Relaxed surfaces of Ba4IrO6 (R-3c)

Miller indices refer to the conventional cell with roughly a = 10.3 Å, c = 12.7 Å. A slab's termination, or an adsorbate's site, needn't be the most stable one. Unless it was free, the lattice is the bulk crystal's, which may come from another functional.

A (11-20) slab with H added as an adsorbate (Ba16HIr4O24, net moment 1 μB), relaxed in r2SCAN with the first 22 atoms held:
45
Lattice="7.306 0 0 0.0117 10.3044 0 0 0 24.6128" pbc="T T F"
Ba 6.221 5.839 6.848
Ba 4.756 9.619 6.847
O 6.798 1.025 6.883
O 4.166 4.126 6.884
Ba 1.829 2.576 7.202
O 4.175 6.963 7.611
O 6.801 8.493 7.61
O 2.167 0.037 7.853
O 1.491 5.117 7.853
Ba 1.835 7.729 8.172
Ba 5.482 2.576 8.46
Ir 3.579 5.157 8.496
Ir 0.091 10.299 8.495
O 5.367 0.052 9.187
O 5.598 5.099 9.187
O 0.491 1.744 9.469
O 3.168 3.408 9.469
Ba 5.489 7.728 10.017
O 3.011 6.259 10.134
O 0.659 9.197 10.134
Ba 2.821 0.642 10.383
Ba 0.837 4.51 10.383
Ba 6.475 0.674 11.712
Ba 4.527 4.508 11.731
O 6.707 6.268 11.936
O 4.294 9.228 11.973
Ba 1.821 7.716 12.078
O 4.06 1.768 12.646
O 6.814 3.32 12.652
O 1.711 0.065 12.932
O 1.993 5.087 12.951
Ir 7.248 5.18 13.617
Ir 3.725 10.299 13.614
Ba 1.768 2.6 13.713
Ba 5.563 7.751 13.864
O 5.817 0.041 14.242
O 5.2 5.166 14.308
O 3.202 8.474 14.503
O 0.554 7.008 14.585
Ba 5.387 2.503 14.835
O 3.12 1.023 15.235
Ba 2.713 5.955 15.187
Ba 1.111 9.577 15.263
O 0.46 4.157 15.466
H 7.235 4.719 16.042

A (11-20) slab with H added as an adsorbate (Ba16HIr4O24), relaxed in r2SCAN with the first 22 atoms held:
45
Lattice="7.306 0 0 0.0117 10.3044 0 0 0 24.6128" pbc="T T F"
Ba 6.221 5.839 6.848
Ba 4.756 9.619 6.847
O 6.798 1.025 6.883
O 4.166 4.126 6.884
Ba 1.829 2.576 7.202
O 4.175 6.963 7.611
O 6.801 8.493 7.61
O 2.167 0.037 7.853
O 1.491 5.117 7.853
Ba 1.835 7.729 8.172
Ba 5.482 2.576 8.46
Ir 3.579 5.157 8.496
Ir 0.091 10.299 8.495
O 5.367 0.052 9.187
O 5.598 5.099 9.187
O 0.491 1.744 9.469
O 3.168 3.408 9.469
Ba 5.489 7.728 10.017
O 3.011 6.259 10.134
O 0.659 9.197 10.134
Ba 2.821 0.642 10.383
Ba 0.837 4.51 10.383
Ba 6.458 0.655 11.697
Ba 4.492 4.48 11.709
O 6.675 6.266 11.928
O 4.282 9.191 11.922
Ba 1.828 7.739 12.096
O 4.099 1.804 12.642
O 6.8 3.399 12.656
O 1.705 0.061 12.923
O 1.974 5.111 12.951
Ir 7.293 5.179 13.607
Ir 3.708 10.287 13.595
Ba 1.765 2.585 13.717
Ba 5.478 7.779 13.834
O 5.832 10.283 14.218
O 0.495 7.021 14.532
O 3.146 8.43 14.506
O 5.297 5.138 14.556
Ba 5.39 2.317 14.902
O 3.113 1.044 15.266
O 0.458 4.187 15.326
Ba 1.153 9.617 15.279
H 5.823 5.032 15.372
Ba 2.421 5.907 15.383

A (11-20) slab with H added as an adsorbate (Ba16HIr4O24, net moment 1 μB), relaxed in HSE06+D4 with the first 22 atoms held:
45
Lattice="7.306 0 0 0.0117 10.3044 0 0 0 24.6128" pbc="T T F"
Ba 6.221 5.839 6.848
Ba 4.756 9.619 6.847
O 6.798 1.025 6.883
O 4.166 4.126 6.884
Ba 1.829 2.576 7.202
O 4.175 6.963 7.611
O 6.801 8.493 7.61
O 2.167 0.037 7.853
O 1.491 5.117 7.853
Ba 1.835 7.729 8.172
Ba 5.482 2.576 8.46
Ir 3.579 5.157 8.496
Ir 0.091 10.299 8.495
O 5.367 0.052 9.187
O 5.598 5.099 9.187
O 0.491 1.744 9.469
O 3.168 3.408 9.469
Ba 5.489 7.728 10.017
O 3.011 6.259 10.134
O 0.659 9.197 10.134
Ba 2.821 0.642 10.383
Ba 0.837 4.51 10.383
Ba 6.468 0.659 11.664
Ba 4.544 4.525 11.686
O 6.711 6.28 11.895
O 4.297 9.22 11.937
Ba 1.819 7.713 12.034
O 4.065 1.745 12.589
O 6.816 3.326 12.608
O 1.729 0.056 12.885
O 1.983 5.073 12.904
Ba 1.774 2.591 13.625
Ir 7.249 5.181 13.562
Ir 3.735 10.292 13.557
Ba 5.577 7.749 13.817
O 5.807 0.038 14.171
O 5.207 5.175 14.237
O 3.222 8.477 14.444
O 0.562 7.009 14.514
Ba 5.389 2.499 14.735
O 3.128 1.026 15.147
Ba 2.71 5.956 15.095
Ba 1.144 9.575 15.183
O 0.474 4.139 15.37
H 7.264 4.675 15.978
